Relaxed crystal structures

Cs2Se6O12(SeO4) (P3), relaxed in r2SCAN:
{"group": "P3", "cell": {"a": 11.56, "c": 4.828}, "sites": [["Cs", "1c", "2/3", "1/3", 0.5], ["Cs", "1b", "1/3", "2/3", -0.021], ["Se", "1a", 0, 0, 0.2452], ["Se", "3d", 0.3244, 0.0814, 0.0252], ["Se", "3d", 0.1876, 0.8804, 0.5504], ["O", "1a", 0, 0, 0.5831], ["O", "3d", 0.0621, 0.9061, 0.133], ["O", "3d", 0.4838, 0.1792, -0.0042], ["O", "3d", 0.2047, 0.7572, 0.4495], ["O", "3d", 0.326, 0.0273, 0.3759], ["O", "3d", 0.2992, -0.0704, 0.8579]]}

Ba2Te7O16 (P1), relaxed in r2SCAN:
{"group": "P1", "cell": {"a": 7.22, "b": 7.322, "c": 10.48, "alpha": 118.32, "beta": 110.28, "gamma": 80.55}, "sites": [["Ba", "1a", 0, 0, 0], ["Ba", "1a", 0.4954, 0.2895, 0.3397], ["Te", "1a", 0.0346, 0.2698, 0.4175], ["Te", "1a", 0.6385, 0.2103, 0.7056], ["Te", "1a", 0.1746, 0.4055, 0.9143], ["Te", "1a", 0.6133, 0.7264, 0.0828], ["Te", "1a", 0.1813, 0.7462, 0.2965], ["Te", "1a", 0.8257, 0.7905, 0.486], ["Te", "1a", 0.3618, 0.7601, 0.7405], ["O", "1a", 0.6212, 0.7572, 0.9142], ["O", "1a", 0.183, 0.7167, 0.812], ["O", "1a", 0.2494, 1.0243, 0.3715], ["O", "1a", 0.4358, 0.658, 0.3392], ["O", "1a", 0.8453, 0.3302, 0.8851], ["O", "1a", 0.7444, 0.1865, 0.562], ["O", "1a", 0.4083, 0.4871, 0.6125], ["O", "1a", 0.0998, 0.8374, 0.5704], ["O", "1a", 0.8235, 0.5201, 0.4631], ["O", "1a", 0.0985, 0.3418, 0.2902], ["O", "1a", 0.7486, 0.9204, 0.6708], ["O", "1a", 0.2449, 0.2439, 1.0129], ["O", "1a", 0.1149, 0.6633, 0.0736], ["O", "1a", 0.8388, 0.0773, 0.2611], ["O", "1a", 0.421, 0.9132, 0.133], ["O", "1a", 0.4575, 0.4733, 0.971]]}

Sr2Te7O16 (P1), relaxed in r2SCAN:
{"group": "P1", "cell": {"a": 7.081, "b": 7.295, "c": 10.017, "alpha": 117.47, "beta": 110.34, "gamma": 80.83}, "sites": [["Sr", "1a", 0, 0, 0], ["Sr", "1a", 0.452, 0.3004, 0.3344], ["Te", "1a", -0.018, 0.2606, 0.4151], ["Te", "1a", 0.5815, 0.2286, 0.7029], ["Te", "1a", 0.129, 0.424, 0.9068], ["Te", "1a", 0.5716, 0.7652, 0.0926], ["Te", "1a", 0.1031, 0.73, 0.3], ["Te", "1a", 0.7523, 0.7905, 0.4819], ["Te", "1a", 0.3502, 0.7532, 0.7255], ["O", "1a", 0.5878, 0.8045, 0.918], ["O", "1a", 0.1561, 0.733, 0.7991], ["O", "1a", 0.1735, 0.0063, 0.3714], ["O", "1a", 0.3647, 0.6608, 0.3758], ["O", "1a", 0.7997, 0.3696, 0.8748], ["O", "1a", 0.6726, 0.1597, 0.533], ["O", "1a", 0.4156, 0.4694, 0.6261], ["O", "1a", 0.0343, 0.8287, 0.5288], ["O", "1a", 0.7701, 0.5187, 0.4636], ["O", "1a", 0.0715, 0.3267, 0.289], ["O", "1a", 0.7305, 0.9352, 0.6909], ["O", "1a", 0.2013, 0.2656, 0.0154], ["O", "1a", 0.077, 0.6798, 0.0657], ["O", "1a", 0.7679, 0.0961, 0.2482], ["O", "1a", 0.3697, 0.9472, 0.1364], ["O", "1a", 0.4217, 0.508, 0.9749]]}

Ba2Te7O16 (Cm), relaxed in r2SCAN:
{"group": "Cm", "cell": {"a": 15.2, "b": 15.422, "c": 4.475, "beta": 111.15}, "sites": [["Ba", "4b", 0.5, 0.1601, 0.128], ["Te", "2a", 0.2847, 0, 0.9496], ["Te", "4b", 0.1348, 0.1246, 0.244], ["Te", "4b", 0.9403, 0.1411, 0.5042], ["Te", "4b", 0.7337, 0.1145, 0.7589], ["O", "2a", 0.4146, 0, 0.0844], ["O", "4b", 0.2694, 0.0951, 0.1946], ["O", "4b", 0.1564, 0.2397, 0.3211], ["O", "4b", 0.9881, 0.1407, 0.1633], ["O", "4b", 0.0824, 0.1188, 0.783], ["O", "4b", 0.9494, 0.2576, 0.5824], ["O", "4b", 0.8073, 0.1725, 0.1283], ["O", "2a", 0.775, 0, 0.9608], ["O", "4b", 0.6147, 0.1137, 0.7702]]}

Ba2Te7O16 (P1), relaxed in r2SCAN:
{"group": "P1", "cell": {"a": 10.953, "b": 9.556, "c": 4.695, "alpha": 84.97, "beta": 110.12, "gamma": 94.65}, "sites": [["Ba", "1a", 0.34, 0.66, 0.19], ["Ba", "1a", 0.5731, 0.2873, -0.263], ["Te", "1a", 0.2362, 0.3769, 0.6647], ["Te", "1a", -0.0339, 0.2771, -0.0237], ["Te", "1a", 0.2251, 0.0275, -0.0482], ["Te", "1a", 0.7669, 0.0539, 0.3309], ["Te", "1a", 0.0646, 0.7828, 0.3872], ["Te", "1a", 0.61, 0.7708, 0.903], ["Te", "1a", 0.8304, 0.6173, 0.7855], ["O", "1a", 0.3965, 0.475, -0.276], ["O", "1a", 0.212, 0.3999, 0.0314], ["O", "1a", 0.3218, 0.1998, -0.2142], ["O", "1a", 0.8334, 0.4004, 0.7682], ["O", "1a", 0.3733, 0.9337, 0.1226], ["O", "1a", 0.8327, 0.1341, 0.0139], ["O", "1a", 0.1084, 0.8312, 0.0311], ["O", "1a", 0.9692, 0.1997, 0.6323], ["O", "1a", 0.1705, 0.9676, 0.5467], ["O", "1a", 0.6665, 0.1992, 0.3249], ["O", "1a", 0.2037, 0.6715, 0.5857], ["O", "1a", 0.628, 0.9768, -0.0077], ["O", "1a", 0.9659, 0.594, 0.1638], ["O", "1a", 0.7895, 0.8027, 0.9276], ["O", "1a", 0.611, 0.7121, 0.287], ["O", "1a", 0.6746, 0.5621, 0.8683]]}

Sr2Te7O16 (P1), relaxed in r2SCAN:
{"group": "P1", "cell": {"a": 10.74, "b": 9.371, "c": 4.61, "alpha": 84.53, "beta": 109.21, "gamma": 93.27}, "sites": [["Sr", "1a", 0.34, 0.66, 0.19], ["Sr", "1a", 0.591, 0.3091, 0.7751], ["Te", "1a", 0.2523, 0.3837, 0.665], ["Te", "1a", 0.9721, 0.2784, 0.9965], ["Te", "1a", 0.242, 0.0315, 0.9495], ["Te", "1a", 0.76, 0.0622, 0.3543], ["Te", "1a", 0.0737, 0.7905, 0.3927], ["Te", "1a", 0.6032, 0.781, 0.9148], ["Te", "1a", 0.8341, 0.6278, 0.7981], ["O", "1a", 0.4112, 0.482, 0.6929], ["O", "1a", 0.2374, 0.4106, 0.0474], ["O", "1a", 0.3445, 0.2025, 0.7842], ["O", "1a", 0.8404, 0.4081, 0.773], ["O", "1a", 0.3836, 0.9175, 0.1053], ["O", "1a", 0.831, 0.1455, 0.0363], ["O", "1a", 0.1172, 0.8352, 0.0264], ["O", "1a", 0.977, 0.1949, 0.6552], ["O", "1a", 0.1795, 0.9782, 0.5342], ["O", "1a", 0.6602, 0.2163, 0.3458], ["O", "1a", 0.2172, 0.6753, 0.5911], ["O", "1a", 0.6237, 0.9916, 1.0074], ["O", "1a", 0.9736, 0.599, 0.1761], ["O", "1a", 0.7874, 0.8127, 0.947], ["O", "1a", 0.6006, 0.714, 0.3006], ["O", "1a", 0.6794, 0.568, 0.8933]]}

Sr2Se7O16 (P1), relaxed in PBEsol:
{"group": "P1", "cell": {"a": 7.076, "b": 7.175, "c": 9.76, "alpha": 115.41, "beta": 109.54, "gamma": 79.9}, "sites": [["Sr", "1a", 0, 0, 0], ["Sr", "1a", 0.4398, 0.2959, 0.3495], ["Se", "1a", 0.9639, 0.2299, 0.3953], ["Se", "1a", 0.6206, 0.1761, 0.7135], ["Se", "1a", 0.1642, 0.4452, 0.9597], ["Se", "1a", 0.5441, 0.7567, 0.0859], ["Se", "1a", 0.0814, 0.7476, 0.3297], ["Se", "1a", 0.7322, 0.7665, 0.4737], ["Se", "1a", 0.311, 0.7054, 0.7224], ["O", "1a", 0.5534, 0.7494, 0.906], ["O", "1a", 0.142, 0.7136, 0.8092], ["O", "1a", 0.1556, -0.001, 0.397], ["O", "1a", 0.3068, 0.6544, 0.3898], ["O", "1a", 0.8131, 0.2605, 0.8762], ["O", "1a", 0.6799, 0.1817, 0.5643], ["O", "1a", 0.3481, 0.4565, 0.6176], ["O", "1a", -0.0086, 0.8015, 0.5215], ["O", "1a", 0.7286, 0.5177, 0.4372], ["O", "1a", 0.058, 0.2824, 0.2796], ["O", "1a", 0.7063, 0.8839, 0.6677], ["O", "1a", 0.2207, 0.2883, 0.0547], ["O", "1a", 0.0617, 0.6674, 0.0713], ["O", "1a", 0.7641, 0.0925, 0.2631], ["O", "1a", 0.3699, 0.9378, 0.1384], ["O", "1a", 0.4359, 0.5182, 1.0283]]}

Ca2Se7O16 (P1), relaxed in r2SCAN:
{"group": "P1", "cell": {"a": 6.96, "b": 7.025, "c": 9.955, "alpha": 116.12, "beta": 106.83, "gamma": 78.97}, "sites": [["Ca", "1a", 0, 0, 0], ["Ca", "1a", 0.4134, 0.2365, 0.3618], ["Se", "1a", 0.9366, 0.1744, 0.3918], ["Se", "1a", 0.5647, 0.0979, 0.6968], ["Se", "1a", 0.1005, 0.4443, 0.928], ["Se", "1a", 0.5061, 0.7249, 0.0442], ["Se", "1a", 0.0474, 0.6897, 0.3172], ["Se", "1a", 0.6622, 0.6947, 0.426], ["Se", "1a", 0.2734, 0.6873, 0.6998], ["O", "1a", 0.5087, 0.7256, 0.8694], ["O", "1a", 0.0992, 0.7268, 0.7935], ["O", "1a", 0.131, 0.946, 0.4102], ["O", "1a", 0.2664, 0.5748, 0.3649], ["O", "1a", 0.756, 0.157, 0.8469], ["O", "1a", 0.6258, 0.1318, 0.5601], ["O", "1a", 0.2995, 0.4281, 0.6018], ["O", "1a", 0.9293, 0.7186, 0.4748], ["O", "1a", 0.6628, 0.4377, 0.3775], ["O", "1a", 0.0381, 0.2034, 0.269], ["O", "1a", 0.6327, 0.793, 0.6129], ["O", "1a", 0.1383, 0.2972, 0.0259], ["O", "1a", -0.0004, 0.6779, 0.0342], ["O", "1a", 0.7452, 0.025, 0.2831], ["O", "1a", 0.3468, 0.9305, 0.1169], ["O", "1a", 0.3801, 0.4985, -0.0124]]}

Ba2Se7O16 (P1), relaxed in r2SCAN:
{"group": "P1", "cell": {"a": 7.281, "b": 7.298, "c": 9.999, "alpha": 115.03, "beta": 108.11, "gamma": 81.89}, "sites": [["Ba", "1a", 0, 0, 0], ["Ba", "1a", 0.4716, 0.3208, 0.3494], ["Se", "1a", 0.9983, 0.2508, 0.4027], ["Se", "1a", 0.6521, 0.2063, 0.7206], ["Se", "1a", 0.1846, 0.4511, 0.9578], ["Se", "1a", 0.5625, 0.7597, 0.0844], ["Se", "1a", 0.1151, 0.7885, 0.3534], ["Se", "1a", 0.7698, 0.8092, 0.4816], ["Se", "1a", 0.3537, 0.7284, 0.7351], ["O", "1a", 0.5799, 0.7642, 0.914], ["O", "1a", 0.1786, 0.7325, 0.808], ["O", "1a", 0.1846, 1.0342, 0.4008], ["O", "1a", 0.3305, 0.7042, 0.4106], ["O", "1a", 0.8207, 0.2917, 0.8849], ["O", "1a", 0.7225, 0.2341, 0.5894], ["O", "1a", 0.3854, 0.4886, 0.6294], ["O", "1a", 1.0254, 0.8543, 0.5277], ["O", "1a", 0.7675, 0.5658, 0.4375], ["O", "1a", 0.0847, 0.3161, 0.2943], ["O", "1a", 0.7525, 0.9157, 0.6687], ["O", "1a", 0.2368, 0.2997, 0.0501], ["O", "1a", 0.0888, 0.6612, 0.0637], ["O", "1a", 0.8091, 0.1097, 0.2757], ["O", "1a", 0.4011, 0.9372, 0.1375], ["O", "1a", 0.4521, 0.5283, 0.0218]]}

Sr2Se7O16 (P1), relaxed in r2SCAN:
{"group": "P1", "cell": {"a": 7.097, "b": 7.199, "c": 9.868, "alpha": 115.45, "beta": 108.67, "gamma": 79.87}, "sites": [["Sr", "1a", 0, 0, 0], ["Sr", "1a", 0.4401, 0.2958, 0.3467], ["Se", "1a", 0.9676, 0.2299, 0.3967], ["Se", "1a", 0.6153, 0.1744, 0.7103], ["Se", "1a", 0.1592, 0.4427, 0.9506], ["Se", "1a", 0.5407, 0.7504, 0.0753], ["Se", "1a", 0.0762, 0.7561, 0.3354], ["Se", "1a", 0.7176, 0.7698, 0.4599], ["Se", "1a", 0.3186, 0.7172, 0.7212], ["O", "1a", 0.5524, 0.7524, 0.9013], ["O", "1a", 0.1441, 0.7301, 0.8023], ["O", "1a", 0.1555, 1.0058, 0.4067], ["O", "1a", 0.2965, 0.6565, 0.3877], ["O", "1a", 0.8025, 0.2451, 0.8697], ["O", "1a", 0.6788, 0.1941, 0.5703], ["O", "1a", 0.3504, 0.4711, 0.6153], ["O", "1a", 0.98, 0.804, 0.5084], ["O", "1a", 0.7165, 0.5225, 0.4165], ["O", "1a", 0.0629, 0.2754, 0.2806], ["O", "1a", 0.6957, 0.8778, 0.6497], ["O", "1a", 0.214, 0.2959, 0.0504], ["O", "1a", 1.0539, 0.6625, 0.0521], ["O", "1a", 0.7727, 0.0915, 0.2709], ["O", "1a", 0.3727, 0.9345, 0.1335], ["O", "1a", 0.4303, 0.5174, 1.0137]]}

Cd2Se7O16 (P1), relaxed in r2SCAN:
{"group": "P1", "cell": {"a": 7.03, "b": 6.823, "c": 9.828, "alpha": 116.43, "beta": 106.69, "gamma": 80.16}, "sites": [["Cd", "1a", 0, 0, 0], ["Cd", "1a", 0.3977, 0.2287, 0.3716], ["Se", "1a", 0.9339, 0.1577, 0.387], ["Se", "1a", 0.5667, 0.0828, 0.6943], ["Se", "1a", 0.085, 0.4401, 0.9206], ["Se", "1a", 0.4961, 0.7284, 0.0455], ["Se", "1a", 0.0549, 0.6683, 0.312], ["Se", "1a", 0.6624, 0.6702, 0.4173], ["Se", "1a", 0.2617, 0.6877, 0.6989], ["O", "1a", 0.4894, 0.7488, 0.8724], ["O", "1a", 0.0857, 0.7225, 0.7903], ["O", "1a", 0.1353, 0.9368, 0.4093], ["O", "1a", 0.274, 0.5661, 0.3714], ["O", "1a", 0.7594, 0.1559, 0.8459], ["O", "1a", 0.6211, 0.125, 0.5552], ["O", "1a", 0.29, 0.4181, 0.6071], ["O", "1a", 0.9271, 0.6943, 0.4667], ["O", "1a", 0.6549, 0.4049, 0.3675], ["O", "1a", 0.0304, 0.1996, 0.2633], ["O", "1a", 0.6381, 0.774, 0.6091], ["O", "1a", 0.1285, 0.3034, 0.0307], ["O", "1a", 0.9866, 0.681, 0.0278], ["O", "1a", 0.7583, -0.017, 0.2754], ["O", "1a", 0.3444, 0.9378, 0.1294], ["O", "1a", 0.3613, 0.4956, 0.9768]]}

Pb2Se7O16 (P1), relaxed in PBEsol:
{"group": "P1", "cell": {"a": 7.095, "b": 7.091, "c": 10.054, "alpha": 115.98, "beta": 108.21, "gamma": 80.74}, "sites": [["Pb", "1a", 0, 0, 0], ["Pb", "1a", 0.4345, 0.2899, 0.3596], ["Se", "1a", 0.9543, 0.2248, 0.3922], ["Se", "1a", 0.6178, 0.1801, 0.7117], ["Se", "1a", 0.1415, 0.428, 0.9482], ["Se", "1a", 0.5217, 0.7404, 0.0643], ["Se", "1a", 0.0782, 0.7421, 0.3294], ["Se", "1a", 0.7227, 0.7683, 0.4653], ["Se", "1a", 0.2951, 0.705, 0.7185], ["O", "1a", 0.5297, 0.7363, 0.8895], ["O", "1a", 0.1222, 0.7069, 0.7995], ["O", "1a", 0.1513, -0.0022, 0.3922], ["O", "1a", 0.3024, 0.6533, 0.3881], ["O", "1a", 0.8064, 0.2666, 0.8694], ["O", "1a", 0.68, 0.1972, 0.5704], ["O", "1a", 0.3256, 0.4523, 0.6086], ["O", "1a", 0.9822, 0.8016, 0.5131], ["O", "1a", 0.716, 0.5145, 0.4268], ["O", "1a", 0.0411, 0.28, 0.2751], ["O", "1a", 0.6939, 0.8837, 0.6533], ["O", "1a", 0.206, 0.2624, 0.0355], ["O", "1a", 0.0538, 0.6491, 0.0696], ["O", "1a", 0.7597, 0.0748, 0.2739], ["O", "1a", 0.3514, 0.9262, 0.1225], ["O", "1a", 0.415, 0.4982, 0.0062]]}
